Relaxed crystal structures

LuNi5 (P6/mmm), relaxed in PBE:
{"group": "P6/mmm", "cell": {"a": 4.836, "c": 3.958}, "sites": [["Lu", "1a", 0, 0, 0], ["Ni", "2c", "1/3", "2/3", 0], ["Ni", "3g", 0.5, 0, 0.5]]}

LaCo2Cu3 (P6/mmm), relaxed in PBE:
{"group": "P6/mmm", "cell": {"a": 5.014, "c": 4.142}, "sites": [["La", "1a", 0, 0, 0], ["Co", "2c", "1/3", "2/3", 0], ["Cu", "3g", 0.5, 0, 0.5]]}

LaCo2Zn3 (P6/mmm), relaxed in PBE:
{"group": "P6/mmm", "cell": {"a": 5.295, "c": 4.057}, "sites": [["La", "1a", 0, 0, 0], ["Co", "2c", "1/3", "2/3", 0], ["Zn", "3g", 0.5, 0, 0.5]]}

LuFe3B2 (P6/mmm), relaxed in PBE:
{"group": "P6/mmm", "cell": {"a": 4.987, "c": 3.065}, "sites": [["Lu", "1a", 0, 0, 0], ["B", "2c", "1/3", "2/3", 0], ["Fe", "3g", 0.5, 0, 0.5]]}

LuCo3Be2 (P6/mmm), relaxed in PBE:
{"group": "P6/mmm", "cell": {"a": 4.9, "c": 3.465}, "sites": [["Lu", "1a", 0, 0, 0], ["Be", "2c", "1/3", "2/3", 0], ["Co", "3g", 0.5, 0, 0.5]]}

ZrCo3Be2 (P6/mmm), relaxed in PBE:
{"group": "P6/mmm", "cell": {"a": 4.851, "c": 3.362}, "sites": [["Zr", "1a", 0, 0, 0], ["Be", "2c", "1/3", "2/3", 0], ["Co", "3g", 0.5, 0, 0.5]]}

ScCo3Be2 (P6/mmm), relaxed in PBE:
{"group": "P6/mmm", "cell": {"a": 4.824, "c": 3.441}, "sites": [["Sc", "1a", 0, 0, 0], ["Be", "2c", "1/3", "2/3", 0], ["Co", "3g", 0.5, 0, 0.5]]}
